Relaxed crystal structures

Cs3ZrNbAs4 (P212121), relaxed in r2SCAN:
{"group": "P2_12_12_1", "cell": {"a": 8.248, "b": 13.014, "c": 13.341}, "sites": [["Zr", "4a", 0.9446, 0.1281, 0.2243], ["Nb", "4a", 0.9518, 0.3794, 0.2224], ["As", "4a", 0.1328, 0.041, 0.3589], ["As", "4a", 0.8668, 0.952, 0.1454], ["As", "4a", 0.7301, 0.2651, 0.2836], ["As", "4a", 0.0881, 0.2589, 0.1063], ["Cs", "4a", 0.3933, 0.2462, 0.4592], ["Cs", "4a", 0.5542, 0.921, 0.3917], ["Cs", "4a", 0.5665, 0.5733, 0.3896]]}

Ba2ZrNbO6 (R-3m), relaxed in r2SCAN:
{"group": "R-3m", "cell": {"a": 5.979, "c": 29.05}, "sites": [["Ba", "6c", 0, 0, 0.1316], ["Ba", "6c", 0, 0, 0.2831], ["Zr", "3a", 0, 0, 0], ["Zr", "3b", 0, 0, 0.5], ["Nb", "6c", 0, 0, 0.4098], ["O", "18h", 0.4933, 0.5067, 0.1206], ["O", "18h", 0.4983, 0.5017, 0.2927]]}

Ba2ZrNbO6 (P-6m2), relaxed in r2SCAN:
{"group": "P-6m2", "cell": {"a": 5.989, "c": 9.78}, "sites": [["Ba", "1e", "2/3", "1/3", 0], ["Ba", "1d", "1/3", "2/3", 0.5], ["Ba", "2g", 0, 0, 0.245], ["Nb", "2h", "1/3", "2/3", 0.1263], ["Zr", "2i", "2/3", "1/3", 0.3552], ["O", "3j", 0.1735, 0.8265, 0], ["O", "3k", 0.8184, 0.1816, 0.5], ["O", "6n", 0.4978, 0.5022, 0.2415]]}

Ba2ZrNbO6 (P-3), relaxed in r2SCAN:
{"group": "P-3", "cell": {"a": 5.993, "c": 19.518}, "sites": [["Zr", "1a", 0, 0, 0], ["Zr", "1b", 0, 0, 0.5], ["Zr", "2c", 0, 0, 0.3555], ["Nb", "2d", "1/3", "2/3", 0.1166], ["Nb", "2d", "1/3", "2/3", 0.2442], ["Ba", "2c", 0, 0, 0.1796], ["Ba", "2d", "2/3", "1/3", 0.073], ["Ba", "2d", "2/3", "1/3", 0.311], ["Ba", "2d", "1/3", "2/3", 0.4434], ["O", "6g", 0.1468, 0.8132, 0.0612], ["O", "6g", 0.0161, 0.4773, 0.1817], ["O", "6g", 0.1376, 0.8002, 0.302], ["O", "6g", 0.3046, 0.114, 0.4305]]}

BaSrZrNbO6 (P-3), relaxed in r2SCAN:
{"group": "P-3", "cell": {"a": 5.926, "c": 19.363}, "sites": [["Zr", "1a", 0, 0, 0], ["Zr", "1b", 0, 0, 0.5], ["Zr", "2c", 0, 0, 0.3527], ["Nb", "2d", "1/3", "2/3", 0.1138], ["Nb", "2d", "1/3", "2/3", 0.2426], ["Ba", "2c", 0, 0, 0.1793], ["Sr", "2d", "2/3", "1/3", 0.0842], ["Sr", "2d", "2/3", "1/3", 0.3319], ["Ba", "2d", "1/3", "2/3", 0.44], ["O", "6g", 0.1023, 0.7708, 0.0614], ["O", "6g", 0.0169, 0.4597, 0.1803], ["O", "6g", 0.1011, 0.7609, 0.3036], ["O", "6g", 0.3088, 0.1136, 0.4301]]}

Ba3SrZr2Nb2O12 (P-3), relaxed in r2SCAN:
{"group": "P-3", "cell": {"a": 5.956, "c": 19.424}, "sites": [["Zr", "1a", 0, 0, 0], ["Zr", "1b", 0, 0, 0.5], ["Zr", "2c", 0, 0, 0.3547], ["Nb", "2d", "1/3", "2/3", 0.1128], ["Nb", "2d", "1/3", "2/3", 0.2414], ["Ba", "2c", 0, 0, 0.1788], ["Sr", "2d", "2/3", "1/3", 0.0821], ["Ba", "2d", "2/3", "1/3", 0.3112], ["Ba", "2d", "1/3", "2/3", 0.4424], ["O", "6g", 0.1061, 0.774, 0.0607], ["O", "6g", 0.014, 0.4665, 0.1791], ["O", "6g", 0.137, 0.7989, 0.3007], ["O", "6g", 0.3064, 0.1172, 0.4301]]}

Ba2ZrNbO6 (R3), relaxed in r2SCAN:
{"group": "R3", "cell": {"a": 6.012, "c": 28.924}, "sites": [["Ba", "3a", 0, 0, 0.1316], ["Ba", "3a", 0, 0, 0.2801], ["Ba", "3a", 0, 0, 0.7171], ["Ba", "3a", 0, 0, 0.866], ["Zr", "3a", 0, 0, -0.0005], ["Nb", "3a", 0, 0, 0.4084], ["Nb", "3a", 0, 0, 0.495], ["Zr", "3a", 0, 0, 0.5898], ["O", "9b", 0.808, 0.138, 0.373], ["O", "9b", 0.1924, 0.8742, 0.4538], ["O", "9b", 0.812, 0.1228, 0.5388], ["O", "9b", 0.2006, 0.8618, 0.6244]]}

Ba2ZrNbO6 (R-3), relaxed in r2SCAN:
{"group": "R-3", "cell": {"a": 5.987, "c": 58.627}, "sites": [["Zr", "3a", 0, 0, 0], ["Zr", "3b", 0, 0, 0.5], ["Zr", "6c", 0, 0, 0.2073], ["Nb", "6c", 0, 0, 0.0453], ["Nb", "6c", 0, 0, 0.0877], ["Ba", "6c", 0, 0, 0.3567], ["Ba", "6c", 0, 0, 0.2743], ["Ba", "6c", 0, 0, 0.4345], ["Ba", "6c", 0, 0, 0.1466], ["O", "18f", 0.8008, 0.112, 0.0231], ["O", "18f", 0.1915, 0.8734, 0.0654], ["O", "18f", 0.8155, 0.1437, 0.1056], ["O", "18f", 0.5186, 0.5162, 0.1463]]}

Ba3SrZr2Nb2O12 (R-3), relaxed in r2SCAN:
{"group": "R-3", "cell": {"a": 5.958, "c": 58.167}, "sites": [["Zr", "3a", 0, 0, 0], ["Zr", "3b", 0, 0, 0.5], ["Zr", "6c", 0, 0, 0.2063], ["Nb", "6c", 0, 0, 0.0457], ["Nb", "6c", 0, 0, 0.0885], ["Ba", "6c", 0, 0, 0.3564], ["Ba", "6c", 0, 0, 0.2739], ["Ba", "6c", 0, 0, 0.435], ["Sr", "6c", 0, 0, 0.147], ["O", "18f", 0.8007, 0.1135, 0.0233], ["O", "18f", 0.1978, 0.8796, 0.0659], ["O", "18f", 0.8017, 0.1277, 0.1067], ["O", "18f", 0.5609, 0.556, 0.1471]]}

BaSrZrNbO6 (R-3), relaxed in r2SCAN:
{"group": "R-3", "cell": {"a": 5.919, "c": 57.859}, "sites": [["Zr", "3a", 0, 0, 0], ["Zr", "3b", 0, 0, 0.5], ["Zr", "6c", 0, 0, 0.2063], ["Nb", "6c", 0, 0, 0.046], ["Nb", "6c", 0, 0, 0.0891], ["Ba", "6c", 0, 0, 0.3562], ["Ba", "6c", 0, 0, 0.2734], ["Sr", "6c", 0, 0, 0.4321], ["Sr", "6c", 0, 0, 0.1473], ["O", "18f", 0.8022, 0.1166, 0.0234], ["O", "18f", 0.2032, 0.8819, 0.0663], ["O", "18f", 0.7731, 0.0994, 0.1066], ["O", "18f", 0.5685, 0.562, 0.1471]]}

Ba2SrCaZr2Nb2O12 (R-3), relaxed in r2SCAN:
{"group": "R-3", "cell": {"a": 5.879, "c": 57.608}, "sites": [["Zr", "3a", 0, 0, 0], ["Zr", "3b", 0, 0, 0.5], ["Zr", "6c", 0, 0, 0.2057], ["Nb", "6c", 0, 0, 0.0463], ["Nb", "6c", 0, 0, 0.0896], ["Ba", "6c", 0, 0, 0.3561], ["Ba", "6c", 0, 0, 0.273], ["Sr", "6c", 0, 0, 0.4324], ["Ca", "6c", 0, 0, 0.1485], ["O", "18f", 0.8047, 0.1212, 0.0235], ["O", "18f", 0.2034, 0.8808, 0.0666], ["O", "18f", 0.7683, 0.0957, 0.1072], ["O", "18f", 0.5952, 0.5869, 0.1477]]}

BaSrZrNbO6 (P3), relaxed in r2SCAN:
{"group": "P3", "cell": {"a": 5.82, "c": 14.222}, "sites": [["Zr", "1a", 0, 0, 0], ["Zr", "1c", "2/3", "1/3", 0.1676], ["Zr", "1b", "1/3", "2/3", 0.3329], ["Nb", "1a", 0, 0, 0.5011], ["Nb", "1c", "2/3", "1/3", 0.664], ["Nb", "1b", "1/3", "2/3", 0.8279], ["Sr", "1b", "1/3", "2/3", 0.0781], ["Sr", "1a", 0, 0, 0.2527], ["Sr", "1c", "2/3", "1/3", 0.4171], ["Ba", "1b", "1/3", "2/3", 0.5818], ["Ba", "1a", 0, 0, 0.7479], ["Ba", "1c", "2/3", "1/3", 0.9134], ["O", "3d", 0.7748, 0.1065, 0.0843], ["O", "3d", 0.563, 0.5612, 0.2517], ["O", "3d", 0.1175, 0.7918, 0.4169], ["O", "3d", 0.849, 0.1814, 0.5803], ["O", "3d", 0.4898, 0.4916, 0.7474], ["O", "3d", 0.1899, 0.8495, 0.9141]]}
